Relaxed structures: Pnma PdSi(101) on Fddd TiSi2(010)

3 cells of PdSi(101) on 4 of TiSi2(010), with [10-1] along [30-1]; the film is strained by +0.5% and −4.9% in the plane and +2.4% along its normal. The learned potential PET-MAD placed the film on the substrate, for up to three pairs of terminations. DFT then relaxed up to 6 Å on each side of the interface, with the rest of the substrate held and the rest of the film rigid, and the same atoms of each slab alone.

The interface (36 Pd, 84 Si and 24 Ti atoms), relaxed in r2SCAN+rVV10:
144
Lattice="7.1659 4.2541 0 -4.7772 8.5082 0 0 0 38.4" pbc="T T F"
Si 1.184 6.37 7.429
Si 5.962 6.37 7.429
Si -1.204 10.623 7.429
Si 3.573 10.623 7.429
Ti -2.383 4.252 7.963
Ti 2.394 4.252 7.963
Ti -4.772 8.506 7.963
Ti 0.005 8.506 7.963
Si 1.194 2.13 8.704
Si -1.194 6.384 8.704
Si 3.583 6.384 8.704
Si 1.194 10.638 8.704
Si 0.002 4.255 9.108
Si 4.779 4.255 9.108
Si -2.387 8.509 9.108
Si 2.391 8.509 9.108
Ti 3.581 2.128 10.036
Ti 1.192 6.383 10.036
Ti 5.969 6.383 10.036
Ti 3.581 10.636 10.036
Si -0.001 0.001 10.719
Si -2.389 4.255 10.719
Si 2.388 4.255 10.719
Si -0.001 8.509 10.719
Si 1.191 2.126 11.276
Si -1.198 6.38 11.276
Si 3.579 6.38 11.276
Si 1.191 10.634 11.276
Ti 0 4.255 12.009
Ti 4.778 4.255 12.009
Ti -2.388 8.509 12.009
Ti 2.389 8.509 12.009
Si -1.194 2.127 12.734
Si 3.583 2.127 12.734
Si -3.583 6.381 12.734
Si 1.194 6.381 12.734
Si 0 0 13.355
Si -2.389 4.254 13.355
Si 2.389 4.254 13.355
Si 0 8.508 13.355
Ti 1.2 2.123 14.105
Ti -1.189 6.375 14.093
Ti 3.582 6.377 14.081
Ti 1.2 10.64 14.08
Si 4.774 4.249 14.781
Si 0.002 4.255 14.816
Si -2.376 8.504 14.828
Si 2.39 8.506 14.778
Si -1.193 2.128 15.377
Si -3.568 6.376 15.389
Si 1.187 6.38 15.395
Si -1.201 10.622 15.395
Ti -2.386 4.255 16.147
Ti 2.365 4.25 16.136
Ti -4.745 8.521 16.096
Ti 0.007 8.499 16.175
Si 3.572 6.391 16.842
Si 1.205 10.624 16.794
Si 1.225 2.115 16.941
Si -1.181 6.371 16.886
Si 4.603 4.299 17.346
Si 2.365 8.513 17.341
Si -0.026 4.283 17.451
Si -2.379 8.453 17.476
Ti -1.121 2.063 18.07
Ti 3.571 10.565 18.136
Ti 1.252 6.386 18.172
Ti -1.183 10.588 18.152
Si 1.78 12.346 18.468
Si 4.452 8.117 18.718
Si 2.353 4.171 18.763
Si 0.154 8.631 18.811
Pd -0.224 4.64 20.101
Pd -2.069 8.037 20.117
Pd 2.391 8.477 20.089
Pd 1.346 2.234 20.199
Pd 3.849 5.806 20.163
Pd 0.917 11.041 20.246
Si -2.518 5.625 20.402
Si -4.367 8.46 20.533
Si -1.087 2.42 20.572
Si 0.238 7.014 20.629
Si -1.185 10.141 20.954
Si 2.019 4.488 21.13
Si 4.447 3.989 21.819
Si 2.72 6.933 21.938
Si 1.292 9.521 21.99
Si -1.223 4.368 22.38
Si -2.834 7.235 22.419
Si 0.334 1.579 22.557
Pd -0.74 8.379 22.727
Pd 0.753 5.702 22.813
Pd 5.108 6.356 22.785
Pd 3.618 9.16 22.756
Pd 1.989 11.982 22.769
Pd 2.43 2.77 22.851
Pd 0.04 3.326 24.379
Pd 4.46 4.005 24.37
Pd -1.563 6.133 24.376
Pd 2.85 6.872 24.405
Pd -3.118 8.946 24.367
Pd 1.295 9.659 24.397
Si 2.107 4.546 24.664
Si 0.498 7.367 24.693
Si -1.051 10.171 24.658
Si 5.204 6.322 25.241
Si 3.611 9.158 25.241
Si 2.019 11.994 25.241
Si 0.456 1.671 26.177
Si -1.137 4.507 26.177
Si -2.729 7.343 26.177
Si 3.55 3.459 26.713
Si 1.958 6.295 26.713
Si 0.365 9.131 26.713
Pd 1.197 3.972 26.991
Pd 5.617 4.688 27.015
Pd -0.395 6.808 26.991
Pd 4.024 7.524 27.015
Pd -1.988 9.645 26.991
Pd 2.432 10.361 27.015
Pd 3.265 5.21 28.545
Pd 1.672 8.047 28.545
Pd 0.08 10.883 28.545
Pd 0.498 1.666 28.582
Pd -1.094 4.502 28.582
Pd -2.687 7.338 28.582
Si 5.347 6.459 28.952
Si 3.754 9.295 28.952
Si 2.162 12.131 28.952
Si 1.294 4.016 29.474
Si -0.299 6.852 29.474
Si -1.891 9.688 29.474
Si 3.695 3.604 30.497
Si 2.103 6.44 30.497
Si 0.511 9.277 30.497
Si -0.348 1.135 31.012
Si -1.94 3.971 31.012
Si -3.533 6.808 31.012
Pd 1.684 2.369 31.097
Pd 0.092 5.205 31.097
Pd 4.446 5.915 31.08
Pd -1.501 8.041 31.097
Pd 2.854 8.751 31.08
Pd 1.261 11.587 31.08

The strained slab of Pnma PdSi(101) alone (36 Pd and 36 Si atoms), relaxed in r2SCAN+rVV10:
72
Lattice="7.1659 4.2541 0 -4.7772 8.5082 0 0 0 24" pbc="T T F"
Pd 1.214 2.06 6.575
Pd -0.379 4.896 6.574
Pd 4.007 5.606 6.599
Pd -1.971 7.732 6.575
Pd 2.415 8.442 6.599
Pd 0.822 11.278 6.599
Si -1.141 2.6 6.662
Si -2.733 5.436 6.662
Si -4.326 8.272 6.662
Si 1.982 4.376 7.111
Si 0.39 7.212 7.111
Si -1.203 10.048 7.111
Si 4.389 3.955 8.208
Si 2.797 6.791 8.208
Si 1.204 9.627 8.208
Si 0.332 1.52 8.729
Si -1.26 4.356 8.729
Si -2.852 7.191 8.729
Pd 2.399 2.764 9.114
Pd 0.806 5.6 9.114
Pd 5.187 6.319 9.119
Pd -0.786 8.436 9.114
Pd 3.595 9.154 9.119
Pd 2.002 11.99 9.119
Pd 0.056 3.287 10.698
Pd 4.47 3.997 10.704
Pd -1.536 6.123 10.698
Pd 2.877 6.833 10.704
Pd -3.129 8.959 10.698
Pd 1.285 9.669 10.704
Si 2.115 4.51 10.939
Si 0.523 7.346 10.94
Si -1.069 10.182 10.939
Si 5.217 6.307 11.534
Si 3.625 9.143 11.534
Si 2.033 11.979 11.534
Si 0.469 1.657 12.47
Si -1.123 4.493 12.47
Si -2.716 7.329 12.47
Si 3.564 3.444 13.006
Si 1.971 6.28 13.006
Si 0.379 9.116 13.006
Pd 1.211 3.958 13.285
Pd 5.63 4.674 13.309
Pd -0.382 6.794 13.285
Pd 4.038 7.51 13.309
Pd -1.974 9.63 13.285
Pd 2.446 10.346 13.309
Pd 3.278 5.196 14.839
Pd 1.686 8.032 14.839
Pd 0.094 10.868 14.839
Pd 0.512 1.651 14.876
Pd -1.081 4.487 14.876
Pd -2.673 7.323 14.876
Si 5.36 6.444 15.246
Si 3.768 9.28 15.246
Si 2.175 12.117 15.246
Si 1.307 4.001 15.768
Si -0.285 6.837 15.768
Si -1.878 9.673 15.768
Si 3.709 3.59 16.791
Si 2.117 6.426 16.791
Si 0.524 9.262 16.791
Si -0.334 1.121 17.306
Si -1.927 3.957 17.306
Si -3.519 6.793 17.306
Pd 1.698 2.354 17.391
Pd 0.105 5.19 17.391
Pd 4.46 5.9 17.374
Pd -1.487 8.026 17.391
Pd 2.867 8.736 17.374
Pd 1.275 11.572 17.374
